Relaxed structures: Pnma ThS2(011) on Fd-3m Ge(110)

1 cell of ThS2(011) on 3 of Ge(110), with [100] along [1-1-2]; the film is strained by +1.8% and −4.7% in the plane and +1.7% along its normal. The learned potential PET-MAD placed the film on the substrate, for up to three pairs of terminations. DFT then relaxed up to 6 Å on each side of the interface, with the rest of the substrate held and the rest of the film rigid, and the same atoms of each slab alone.

The interface (66 Ge, 6 H, 48 S and 24 Th atoms), relaxed in r2SCAN+rVV10:
144
Lattice="4.0008 5.658 0 -8.0016 5.658 0 0 0 60.48" pbc="T T F"
H 0.011 1.942 7.616
H -6 5.136 7.612
H -1.999 5.136 7.612
H 2.002 5.136 7.612
H -3.99 7.6 7.616
H 0.011 7.6 7.616
Ge -3.997 2.852 8.858
Ge 0.004 2.852 8.858
Ge -1.997 4.229 8.858
Ge 2.004 4.229 8.858
Ge -3.997 8.509 8.858
Ge -1.997 9.887 8.858
Ge 0.004 1.418 10.829
Ge -5.998 5.659 10.83
Ge -1.997 5.659 10.83
Ge 2.004 5.659 10.83
Ge -3.997 7.076 10.829
Ge 0.004 7.076 10.829
Ge -3.999 2.829 12.832
Ge 0.002 2.829 12.832
Ge -5.999 4.246 12.831
Ge -1.998 4.246 12.831
Ge 2.003 4.246 12.831
Ge -3.999 8.487 12.832
Ge 0 1.415 14.832
Ge -6.001 5.658 14.832
Ge -2 5.658 14.832
Ge 2 5.658 14.832
Ge -4.001 7.072 14.832
Ge 0 7.072 14.832
Ge -4.001 2.829 16.833
Ge 0 2.829 16.833
Ge -6.001 4.244 16.833
Ge -2 4.244 16.833
Ge 2 4.244 16.833
Ge -4.001 8.487 16.833
Ge 0 1.415 18.833
Ge -6.001 5.658 18.833
Ge -2 5.658 18.833
Ge 2 5.658 18.833
Ge -4.001 7.072 18.833
Ge 0 7.072 18.833
Ge -4.001 2.829 20.834
Ge 0 2.829 20.834
Ge -6.001 4.244 20.834
Ge -2 4.244 20.834
Ge 2 4.244 20.834
Ge -4.001 8.487 20.834
Ge 0 1.415 22.834
Ge -6.001 5.658 22.834
Ge -2 5.658 22.834
Ge 2 5.658 22.834
Ge -4.001 7.072 22.834
Ge 0 7.072 22.834
Ge -0.021 2.839 24.81
Ge -2.035 4.244 24.838
Ge 2.006 4.205 24.787
Ge -5.97 4.263 24.832
Ge -3.966 8.488 24.875
Ge -0.018 8.458 24.858
Ge 2.009 5.691 26.698
Ge 0.001 1.406 26.757
Ge -5.939 5.785 26.753
Ge -0.069 6.935 26.816
Ge -2.094 5.569 26.892
Ge -3.946 7.223 27.002
Ge 1.913 4.105 28.504
Ge -3.983 2.845 28.677
Ge -5.923 4.32 28.69
Ge 0.014 2.577 28.842
Ge -1.9 4.133 28.889
Ge -3.961 8.604 29.186
S 0.953 5.048 30.484
S -4.899 5.533 30.453
S -0.596 7.812 30.963
S 0.027 0.192 31.228
Th -6.23 8.012 31.407
Th -2.037 5.428 31.578
Th 1.721 6.706 32.547
Th -2.311 9.75 32.513
S -0.622 3.219 32.597
S -3.684 7.354 32.641
S -3.679 4.094 33.636
S 2.488 4.262 33.693
S -0.653 6.152 34.159
S -6.452 6.449 34.24
S -1.607 1.549 35.22
S -2.429 8.857 35.194
Th 0.267 3.585 35.338
Th -3.765 6.42 35.353
Th -0.04 8.04 36.411
Th -4.019 10.876 36.403
S -2.138 4.41 36.566
S -5.309 8.407 36.573
S -5.294 5.152 37.507
S 0.928 5.463 37.501
S -0.035 1.915 38.148
S -2.26 7.267 38.155
S -3.197 2.667 39.089
S -4.031 9.983 39.082
Th -1.299 4.694 39.243
Th -5.316 7.513 39.249
Th 2.398 6.339 40.304
Th -1.624 9.161 40.312
S 1.109 3.869 40.474
S -3.722 5.531 40.468
S -6.878 6.272 41.408
S -0.656 6.584 41.403
S -1.62 3.035 42.05
S -3.844 8.387 42.056
S -4.782 3.787 42.99
S 2.387 5.445 42.984
Th -2.884 5.814 43.145
Th 1.101 2.975 43.151
Th 0.813 7.459 44.206
Th -3.208 10.281 44.213
S -0.476 4.989 44.375
S -5.307 6.651 44.369
S -0.461 1.734 45.31
S -2.24 7.704 45.304
S 2.573 3.85 45.958
S -3.204 4.155 45.951
S -6.366 4.907 46.892
S 0.802 6.566 46.885
Th -4.468 6.935 47.046
Th -0.483 4.096 47.052
Th -0.802 8.498 48.049
Th 3.27 5.776 48.052
S 1.136 2.171 48.247
S -2.116 6.06 48.255
S -2.075 2.845 49.241
S -3.82 8.86 49.24
S -4.882 5.146 49.705
S 1.075 5.08 49.702
S 0.245 0.533 50.782
S -0.87 7.447 50.778
Th 1.844 2.75 50.988
Th -2.434 5.204 50.994
Th 1.773 6.984 51.761
Th -2.438 9.511 51.763
S -0.573 3.474 52.356
S -3.911 7.239 52.367
S -3.852 3.741 52.921
S 2.744 4.585 52.912

The strained slab of Pnma ThS2(011) alone (48 S and 24 Th atoms), relaxed in r2SCAN+rVV10:
72
Lattice="4.0008 5.658 0 -8.0016 5.658 0 0 0 35.84" pbc="T T F"
S 0.808 4.686 6.696
S -4.568 5.568 6.693
S -7.875 5.826 7.26
S -0.536 7.715 7.259
Th -1.999 5.431 7.83
Th -6.209 7.967 7.828
Th 1.693 6.537 8.601
Th -2.018 9.774 8.593
S -0.701 3.086 8.823
S -3.566 7.523 8.821
S -3.583 4.178 9.903
S 2.448 4.218 9.905
S -0.645 6.107 10.377
S -6.393 6.463 10.375
S -1.613 1.487 11.361
S -2.361 8.915 11.352
Th 0.239 3.553 11.543
Th -3.692 6.484 11.542
Th -0.015 8.043 12.598
Th -3.994 10.878 12.59
S -2.113 4.412 12.753
S -5.284 8.409 12.759
S -5.269 5.154 13.694
S 0.953 5.465 13.688
S -0.01 1.917 14.335
S -2.235 7.269 14.342
S -3.172 2.669 15.276
S -4.006 9.985 15.269
Th -1.274 4.696 15.43
Th -5.291 7.515 15.436
Th 2.423 6.341 16.491
Th -1.599 9.163 16.499
S 1.134 3.871 16.661
S -3.697 5.533 16.654
S -6.853 6.274 17.595
S -0.631 6.586 17.59
S -1.595 3.037 18.236
S -3.819 8.389 18.243
S -4.756 3.789 19.177
S 2.412 5.447 19.17
Th 1.126 2.977 19.337
Th -2.859 5.816 19.331
Th 0.838 7.461 20.393
Th -3.184 10.283 20.4
S -0.451 4.991 20.562
S -5.282 6.653 20.556
S -0.436 1.736 21.496
S -2.216 7.706 21.491
S 2.598 3.852 22.144
S -3.179 4.157 22.138
S -6.341 4.909 23.078
S 0.827 6.568 23.072
Th -0.458 4.098 23.239
Th -4.443 6.937 23.233
Th 3.295 5.778 24.238
Th -0.777 8.5 24.235
S 1.161 2.173 24.433
S -2.091 6.062 24.442
S -2.05 2.847 25.428
S -3.795 8.862 25.427
S -4.857 5.148 25.892
S 1.1 5.082 25.889
S 0.27 0.535 26.968
S -0.845 7.449 26.965
Th 1.869 2.752 27.175
Th -2.409 5.206 27.181
Th 1.798 6.986 27.948
Th -2.413 9.513 27.95
S -0.548 3.476 28.543
S -3.886 7.241 28.554
S -3.827 3.743 29.108
S 2.769 4.587 29.098
